Relaxed structures: amorphous Ge25Te60S15

A learned potential made each cell by melting and quenching, and DFT then relaxed it at 0 K.

A cell of the glass, with its volume free (25 Ge, 15 S and 60 Te atoms), relaxed in r2SCAN+rVV10:
100
Lattice="14.9871 0 0 0 14.9871 0 0 0 14.9871" pbc="T T T"
Te 7.812 11.354 0.012
Te 12.19 13.12 0.053
S 0.04 0.759 0.247
Ge 13.161 2.047 0.168
S 10.162 5.069 0.158
Ge 5.874 5.179 0.399
Ge 0.358 10.9 0.354
Ge 12.147 5.729 0.913
Ge 3.966 12.589 0.948
Te 1.402 8.707 1.346
Te 11.504 0.459 1.417
Te 10.915 9.483 1.439
Te 6.57 7.566 1.537
Te 7.006 3.397 1.866
Te 13.719 3.934 1.912
Te 14.161 12.404 2.095
Te 2.866 14.628 2.08
Te 3.376 5.477 2.341
Ge 7.124 11.561 2.528
Te 4.63 10.82 2.716
Te 11.555 7.237 2.943
Ge 7.8 5.506 3.318
Te 7.457 14.018 3.316
S 1.548 2.351 3.504
Te 0.091 8.583 3.721
Te 5.264 6.732 4.001
Ge 3.033 3.8 4.336
Te 10.594 4.117 4.289
Te 8.453 10.182 4.295
Te 1.232 11.115 4.275
Te 11.362 13.169 4.628
S 14.144 0.248 4.937
Te 2.872 13.954 5.005
Ge 8.837 12.679 5.11
Ge 1.211 0.953 5.229
Te 10.658 1.511 5.161
Te 5.1 2.489 5.299
Te 12.124 10.654 5.475
S 1.92 5.22 5.629
S 13.647 3.816 6.147
S 7.651 5.451 6.235
Ge 13.017 1.609 6.408
Te 14.741 11.442 6.609
Ge 5.78 14.137 6.567
Ge 9.838 5 6.679
Ge 0.725 3.899 6.982
S 14.416 7.277 7.047
Te 10.507 7.571 7.051
Ge 6.296 3.936 7.158
S 1.549 1.843 7.261
S 2.831 7.944 7.517
Te 6.538 8.604 7.548
Te 4.566 11.889 7.592
Te 8.109 13.076 7.558
Te 2.057 13.091 7.758
Te 7.604 2.11 8.444
S 4.661 4.855 8.368
Te 10.905 11.176 8.377
Te 4.783 0.83 8.532
Ge 4.697 7.117 8.497
Ge 12.711 7.556 8.506
Te 10.208 3.405 8.636
Ge 1.093 6.986 8.557
Te 12.156 0.573 8.772
S 1.054 4.775 9.029
Ge 8.696 8.403 9.272
Te 13.085 9.912 9.58
Te 13.948 13.6 9.616
S 8.551 6.221 10.135
Te 12.758 5.625 10.243
Ge 4.384 12.348 10.338
Te 9.693 14.515 10.545
Te 2.056 10.411 10.593
S 4.458 7.118 10.713
Te 5.738 14.618 10.839
Te 0.587 8.002 10.9
Te 6.335 10.733 11.093
Te 9.979 11.829 11.09
Ge 10.433 6.131 11.388
Ge 4.251 9.232 11.433
Te 1.559 1.195 11.6
Te 14.388 14.408 12.183
Te 4.624 2.468 12.276
Te 10.272 8.554 12.42
Te 12.745 2.983 12.727
Te 8.513 2.475 12.861
Te 7.123 5.478 13.045
Ge 10.471 4.216 13.072
Te 9.873 0.127 13.268
Te 13.712 10.599 13.292
Te 3.871 4.999 13.41
Te 7.075 8.239 13.561
Te 4.333 8.703 13.997
Te 2.371 11.894 13.993
Ge 1.667 1.839 14.113
Ge 12.156 8.747 14.241
S 13.343 6.863 14.387
Te 6.095 13.52 14.626
Te 1.457 4.41 14.774
Te 4.127 1.265 14.925

A cell of the glass, with its volume free (25 Ge, 15 S and 60 Te atoms), relaxed in r2SCAN+rVV10:
100
Lattice="14.9235 0 0 0 14.9235 0 0 0 14.9235" pbc="T T T"
Te 13.85 0.233 0.129
S 0.373 6.262 0.094
Te 9.913 0.204 0.32
Te 5.818 1.389 0.275
Ge 6.604 9.728 0.535
Te 1.368 1.372 0.664
Ge 14.043 4.523 0.793
Te 6.912 6.199 0.969
Te 12.829 9.629 1.226
Te 4.356 5.077 1.353
Te 1.972 9.62 1.406
Te 10.213 2.718 1.515
Ge 10.228 9.571 1.82
Te 13.488 12.964 1.857
Te 12.027 5.616 2.014
Te 4.476 12.897 2.234
Te 9.316 11.931 2.369
Te 0.306 3.094 2.623
S 5.942 9.299 2.676
Ge 4.017 10.445 2.835
Ge 13.584 7.639 2.912
Te 1.542 7.313 3.044
Te 1.8 13.344 3.244
S 4.094 1.344 3.523
Te 9.296 8.095 3.774
Te 10.696 1.579 4.038
S 6.959 3.467 4.012
Te 13.927 14.48 4.225
Te 11.124 11.917 4.475
Ge 0.362 10.258 4.77
Ge 5.024 2.806 4.916
S 12.809 8.376 4.924
Ge 3.023 14.88 4.911
S 7.588 14.859 5.035
Ge 8.364 2.035 5.09
S 3.543 4.496 5.104
Te 10.471 5.178 5.338
Te 3.286 7.657 5.324
Te 14.591 4.826 5.384
Te 3.191 10.405 5.379
Ge 9.703 9.968 5.587
S 4.456 13.51 5.972
Te 7.338 11.036 6.06
Te 14.049 12.233 6.142
Ge 1.82 3.679 6.344
Ge 11.849 7.024 6.477
Ge 6.029 0.013 6.602
Te 1.37 1.098 6.554
S 5.198 2.044 7.002
Te 12.264 1.474 7.197
S 8.508 2.656 7.245
Te 14.694 9.434 7.323
Ge 10.617 3.54 7.387
Te 6.783 5.562 7.483
Te 10.445 8.761 7.809
Te 13.523 5.573 7.888
Te 5.499 7.883 8.238
S 10.312 12.777 8.16
Ge 8.177 12.083 8.295
Te 1.747 12.893 8.443
Te 2.041 10.156 8.73
Te 1.987 3.865 8.907
Te 6.655 14.178 8.998
Te 1.54 6.575 9.337
Te 13.438 1.118 9.655
Te 10.421 4.559 9.758
Ge 7.78 4.81 9.795
S 13.075 11.394 10.039
Te 7.853 10.27 10.055
Ge 8.409 1.351 10.221
Ge 11.14 12.536 10.257
Te 4.051 7.011 10.429
S 6.702 2.991 10.499
Te 3.897 0.648 10.723
Ge 2.927 13.175 10.724
Te 11.423 8.106 11.074
S 4.515 11.623 11.104
Te 11.578 14.895 11.319
Te 14.395 4.712 11.632
Te 7.362 6.664 11.61
Ge 12.851 10.138 11.912
S 7.657 0 12.028
Te 9.462 11.519 11.97
Te 0.904 12.794 12.287
Te 1.804 1.277 12.471
Te 0.27 9.081 12.454
Te 2.784 3.863 12.771
Ge 14.116 6.824 13.173
Ge 4.593 11.393 13.332
Te 9.172 3.534 13.377
Te 11.516 6.866 13.548
Te 13.123 3.217 13.613
Ge 6.986 4.949 13.575
Te 4.901 8.822 13.722
Ge 8.014 1.233 13.798
Te 12.097 11.697 13.873
Ge 4.942 3.604 14.202
Te 6.768 12.218 14.595
Te 2.557 12.597 14.585
Te 8.896 8.647 14.694

A cell of the glass, with its volume free (25 Ge, 15 S and 60 Te atoms), relaxed in r2SCAN+rVV10:
100
Lattice="14.8651 0 0 0 14.8651 0 0 0 14.8651" pbc="T T T"
Ge 5.685 0.292 0.076
Te 1.246 1.237 0.23
Ge 3.317 3.03 0.181
Ge 9.477 5.751 0.304
Ge 3.515 6.726 0.362
Te 13.465 13.671 0.439
Ge 8.255 12.326 0.486
Te 8.24 0.075 0.565
Te 8.269 8.073 0.72
Ge 2.414 13.623 0.727
S 5.184 2.221 1.133
Te 8.233 3.669 1.286
Te 3.77 9.174 1.266
S 4.573 13.606 1.309
Ge 12.942 8.261 1.369
Te 11.857 5.816 1.483
Te 2.633 4.847 1.969
Ge 11.856 1.791 2.212
Te 11.611 14.073 2.463
Te 1.082 12.432 2.601
S 13.868 2.606 2.897
Te 0.178 7.945 2.878
Te 11.058 9.347 2.954
Te 7.939 11.653 3.053
Te 9.834 2.917 3.45
Te 2.986 1.108 3.724
Te 7.184 5.943 3.903
Te 4.194 8.964 3.963
Ge 10.996 6.801 4.199
Te 6.913 8.672 4.212
Te 8.072 14.116 4.355
Te 12.642 10.962 4.586
Ge 1.499 14.044 4.62
Te 13.66 6.79 4.992
Ge 13.943 2.085 5.061
Te 5.107 12.929 5.242
S 3.831 4.336 5.536
S 14.449 14.807 5.535
Ge 2.482 2.586 5.763
S 0.483 3.536 6.045
S 6.561 1.786 6.126
Te 11.61 1.982 6.227
Te 2.606 12.447 6.405
Te 1.516 8.354 6.502
Ge 13.855 9.647 6.538
Te 9.927 4.247 6.62
Te 9.807 10.829 6.567
Te 7.012 5.806 6.781
Ge 5.25 0.08 6.887
Ge 5.517 3.655 6.861
Te 10.053 8.025 6.886
Te 9.508 14.043 7.184
Te 4.007 9.188 7.583
Te 14.115 12.074 7.633
Te 2.993 1.077 7.858
Ge 12.284 8.507 8.138
Te 7.456 10.514 8.117
Ge 7.718 12.983 8.849
Te 13.311 6.253 8.941
Ge 0.729 7.651 9.022
S 5.827 14.193 8.958
Te 13.569 0.489 9.171
Te 10.468 5.11 9.196
Te 4.625 3.387 9.277
S 2.336 6.17 9.552
Ge 4.184 7.436 9.611
Te 11.136 14.161 9.764
Te 8.011 2.401 9.93
Te 6.185 5.727 9.914
S 11.803 9.829 9.88
Ge 13.75 10.927 9.934
Te 10.756 2.259 10.019
S 1.871 13.323 10.125
Te 1.001 9.645 10.687
Te 4.986 11.134 10.667
Te 1.408 2.63 10.956
S 8.351 13.104 11.045
Ge 14.799 14.057 11.111
S 8.377 9.401 11.667
S 13.463 12.307 11.678
Te 14.02 3.996 11.811
Te 4.382 8.758 11.929
Ge 7.278 11.321 11.952
Ge 3.22 13.511 12.001
Te 5.515 0.464 12.362
Ge 1.51 0.502 12.506
Te 7.596 2.526 12.647
Te 9.534 5.416 12.616
Te 3.871 4.157 12.756
Te 11.522 7.564 12.841
Te 11.89 0.118 13.402
Te 1.599 7.184 13.478
Ge 9.576 9.164 13.563
Te 1.84 11.96 13.719
Te 5.68 5.754 14.086
Te 13.491 9.523 14.088
S 6.535 11.59 14.05
Te 0.08 4.949 14.207
Te 10.559 11.417 14.444
Te 12.103 2.587 14.588

A cell of the glass, with its volume free (25 Ge, 15 S and 60 Te atoms), relaxed in r2SCAN+rVV10:
100
Lattice="14.9777 0 0 0 14.9777 0 0 0 14.9777" pbc="T T T"
Te 7.114 9.077 0.065
Te 7.623 5.299 0.303
Te 11.62 6.98 0.53
Te 0.349 0.722 0.723
Ge 7.772 2.7 0.679
Te 0.251 4.91 0.864
Ge 1.812 2.841 1.143
Ge 10.14 0.142 1.295
S 4.77 11.59 1.41
Te 1.528 11.99 1.494
Te 8.037 13.619 1.481
S 9.653 2.293 1.787
Te 13.177 3.313 1.845
S 6.032 2.098 1.942
Te 4.495 5.461 1.867
Ge 13.969 11.247 1.893
Ge 4.673 9.353 2.004
Te 14.579 8.647 2.078
Te 11.658 5.394 2.879
Ge 2.129 9.609 2.853
Te 9.421 10.787 3.024
Ge 6.828 0.307 3.073
Te 11.738 14.847 3.301
Te 2.835 2.806 3.538
Te 4.743 13.876 3.861
S 13.452 11.636 4.024
Ge 11.318 12.366 3.99
Te 8.249 5.166 4.214
Ge 4.563 6.707 4.184
Te 10.633 8.695 4.31
Te 1.851 0.373 4.371
Te 5.763 8.97 4.376
Te 1.994 6.893 4.657
S 1.713 10.783 4.72
Te 7.964 0.603 5.41
Te 14.356 1.187 5.378
Te 5.795 4.769 5.469
S 6.883 11.722 6.01
Ge 6.147 13.845 6.045
Ge 1.605 9.041 6.172
S 10.944 12.24 6.195
Te 11.003 2.642 6.407
Ge 11.269 9.983 6.612
Ge 8.956 5.814 6.656
Te 13.99 8.85 6.756
Te 14.538 5.157 7.004
S 11.027 6.543 7.101
Ge 0.347 2.69 7.301
Te 2.957 2.948 7.305
Ge 12.12 4.624 7.699
Te 7.16 7.432 7.68
Te 8.754 3.424 7.845
Te 13.839 14.137 7.933
Te 3.147 9.728 8.111
Ge 7.489 11.526 8.162
Te 1.193 12.152 8.194
Te 4.802 14.218 8.276
Te 9.049 9.398 8.436
Te 8.942 13.677 8.685
Ge 14.488 10.245 8.963
Te 14.834 1.516 9.563
Te 5.202 5.033 9.591
Te 6.941 0.305 9.762
Te 12.098 11.07 9.786
Te 5.445 11.32 9.81
Ge 3.034 3.482 9.881
S 11.988 4.2 9.858
Ge 9.739 3.998 10.431
Te 12.665 13.671 10.44
Te 0.674 4.096 10.731
Te 0.659 8.592 10.722
S 9.738 1.594 10.774
Te 13.257 7.249 10.955
S 3.876 1.785 11.112
Te 2.358 13.23 11.171
Te 6.503 9.212 11.287
Ge 4.802 6.993 11.448
Te 9.479 7.178 11.97
Te 8.63 11.4 12.124
Te 6.405 5.028 12.246
Te 0.078 12.359 12.485
Te 2.541 6.324 12.61
Te 11.649 8.718 12.784
Te 6.429 12.974 12.95
Ge 2.705 1.633 13.028
Ge 9.806 1.827 12.979
Te 0.112 1.893 13.146
S 3.527 10.119 13.294
S 10.995 3.718 13.39
Te 3.444 14.189 13.627
S 7.663 1.723 13.657
Ge 9.933 5.604 14.027
Te 11.32 14.919 13.951
Ge 1.474 10.804 14.09
Te 0.004 8.601 14.29
Ge 5.416 10.978 14.311
S 3.507 3.02 14.608
Te 9.45 10.679 14.781
Te 3.781 7.48 14.943
Te 12.474 11.999 14.962

A cell of the glass, with its volume free (25 Ge, 15 S and 60 Te atoms), relaxed in r2SCAN+rVV10:
100
Lattice="14.9652 0 0 0 14.9652 0 0 0 14.9652" pbc="T T T"
Te 14.389 3.339 0.23
Te 5.021 7.789 0.247
Ge 5.736 11.631 0.173
Te 10.235 1.723 0.55
Ge 9.413 4.153 0.465
S 11.084 5.585 0.861
Te 0.842 9.432 0.906
Te 12.308 10.905 0.891
Ge 14.644 5.834 1.121
Te 2.749 14.827 1.357
Ge 12.496 2.362 1.744
Ge 5.978 2.881 1.837
Ge 2.339 3.233 1.759
Te 2.18 6.006 1.83
S 6.82 0.708 2.095
Te 9.994 9.703 2.201
Te 7.682 4.757 2.322
Te 13.251 0.023 2.54
Te 2.713 10.628 2.696
Ge 4.958 14.255 2.704
Te 6.092 11.787 2.778
Ge 11.55 5.477 3.048
S 9.737 13.547 3.027
Te 13.499 7.16 3.109
S 4.36 3.582 3.193
Te 7.222 8.882 3.211
S 12.292 3.467 3.682
Ge 8.315 0.067 3.819
Te 0.952 2.709 4.145
Ge 11.198 14.894 4.178
S 9.67 1.687 4.398
Te 4.968 6.96 4.444
S 4.181 0.176 4.643
Ge 10.859 10.173 4.624
Te 12.83 11.81 4.647
Ge 1.04 5.384 4.796
Te 9.786 6.195 4.819
Te 1.868 9.447 5.245
Ge 3.408 2.635 5.377
S 7.363 13.9 5.476
Ge 7.524 9.718 5.64
Te 0.956 13.695 5.624
Te 11.616 7.963 5.904
S 9.234 11.11 5.923
Te 6.552 2.951 5.985
Ge 5.887 0.448 6.141
Ge 4.336 8.9 6.067
S 5.575 10.785 6.083
Te 3.419 5.401 6.274
Te 11.775 14.288 6.664
Ge 1.025 11.447 6.951
S 7.65 7.972 7.054
Te 14.427 5.116 7.228
Te 2.189 0.403 7.445
Te 11.566 1.982 7.529
Te 13.648 10.433 7.631
Te 8.501 3.761 7.961
Te 14.271 2.408 8.057
S 4.17 8.233 8.217
Te 4.923 14.601 8.401
Ge 6.323 8.509 8.804
Te 1.775 5.249 8.968
Te 2.652 11.728 8.961
Te 10.948 5.126 9.332
Te 7.741 14.801 9.372
Te 14.801 8.644 9.46
Te 14.545 14.344 9.453
Te 4.698 2.801 9.625
Te 6.616 10.994 9.646
Te 9.92 7.736 9.665
Ge 7.277 2.342 9.819
Te 12.134 13.213 10.087
Te 9.255 11.021 10.375
Te 6.922 6.667 10.541
Ge 1.387 10.285 10.734
Te 4.462 5.294 10.945
Te 0.504 3.687 11.006
Te 10.574 0.399 11.078
Te 12.702 5.653 11.688
Te 3.213 8.781 11.836
Te 2.893 0.332 11.871
Ge 11.259 7.795 11.894
Ge 0.55 14.118 11.938
S 12.384 9.749 11.969
Te 12.638 1.889 12.237
Te 8.271 2.314 12.244
Te 0.297 11.643 12.666
Te 9.253 11.88 13.045
Te 8.485 4.945 13.121
Te 1.584 5.187 13.101
Te 14.518 7.084 13.699
S 10.082 8.088 13.779
Ge 11.073 10.129 13.754
Te 6.326 13.779 13.795
Te 13.839 14.947 13.793
Te 6.889 9.567 14.074
Ge 4.161 0.304 14.176
Te 4.995 2.838 14.378
Ge 3.035 9.25 14.383
S 3.482 11.433 14.945

A cell of the glass, with its volume free (25 Ge, 15 S and 60 Te atoms), relaxed in r2SCAN+rVV10:
100
Lattice="14.902 0 0 0 14.902 0 0 0 14.902" pbc="T T T"
Te 11.717 0.125 0.285
Te 8.234 9.462 0.528
S 1.591 10.474 0.612
Te 12.427 10.977 0.651
Te 7.949 1.463 0.888
Te 5.597 12.275 0.929
Te 12.503 2.565 1.241
Te 11.277 6.905 1.287
Te 4.111 14.515 1.345
Te 3.108 6.744 1.472
Ge 10.615 9.399 1.662
S 14.452 5.165 1.837
Te 7.288 7.585 2.285
S 9.345 12.835 2.292
Te 9.183 3.496 2.545
Te 1.722 1.945 2.856
Ge 13.312 6.787 2.889
Ge 8.624 14.88 2.901
Te 14.862 8.854 3.132
S 3.943 9.6 3.302
Te 13.342 13.216 3.255
Te 4.292 2.9 3.358
Ge 0.428 4.102 3.627
Ge 10.896 12.366 3.841
Ge 6.027 9.026 4.037
S 6.767 14.644 4.132
Te 10.679 9.806 4.237
Te 10.317 1.32 4.331
Te 7.177 4.379 4.32
S 6.949 10.998 4.557
Te 2.118 13.038 4.705
Te 2.212 5.537 4.891
Te 13.333 3.499 5.216
Ge 12.651 6.022 5.169
Ge 3.26 10.733 5.161
Ge 0.756 7.654 5.312
Ge 14.539 13.007 5.572
S 6.034 7.659 5.835
Te 10.278 6.659 5.852
Te 10.331 13.659 6.072
Ge 7.743 14.385 6.113
Te 4.707 2.603 6.171
Ge 9.171 4.137 6.249
Ge 5.449 11.217 6.22
Te 2.072 1.659 6.413
Te 13.604 10.785 6.456
S 13.899 7.191 6.632
Te 2.28 9.044 6.886
S 14.114 14.604 7.155
Ge 6.132 9.233 7.466
Te 7.906 1.625 7.65
Te 6.011 13.289 7.641
Ge 0.871 4.161 7.97
Te 8.598 9.749 8.093
Te 7.618 5.295 8.164
Te 3.377 5.347 8.44
Te 11.58 3.61 8.555
Te 14.774 11.058 8.946
Te 10.326 1.188 8.987
Ge 2.287 1.364 8.992
Ge 14.867 13.704 9.093
S 2.157 14.058 9.393
Ge 9.804 5.263 9.54
Te 1.157 6.661 9.494
Te 4.757 1.899 9.566
Te 11.348 7.361 9.563
Te 11.665 11.626 9.581
Te 4.932 8.703 9.685
S 0.715 2.647 9.846
Ge 7.882 10.878 10.347
Te 5.403 11.65 10.74
Te 9.385 12.989 10.657
Ge 7.257 7.593 10.877
Te 4.7 4.426 11.062
Te 13.609 14.775 11.146
Te 7.926 2.434 11.629
Ge 12.768 12.37 11.825
Te 5.991 14.227 11.925
S 8.226 9.426 11.981
Te 9.174 4.931 12.104
Te 1.843 5.694 12.192
Te 11.601 7.123 12.312
S 14.458 10.925 12.34
Te 10.758 1.187 12.816
Te 2.454 1.655 12.795
Te 13.202 4.759 12.759
S 2.853 12.589 12.829
Te 5.799 6.733 13.095
Te 4.531 9.184 13.302
Te 5.86 2.89 13.366
Te 0.262 7.599 13.443
Te 10.777 12.094 13.53
Ge 1 11.823 13.824
Ge 11.129 3.603 13.966
Te 0.207 2.537 14.172
Te 7.46 13.497 14.198
Ge 2.493 14.349 14.194
Ge 2.365 8.536 14.58
S 0.385 13.721 14.822
Te 2.659 4.495 14.877
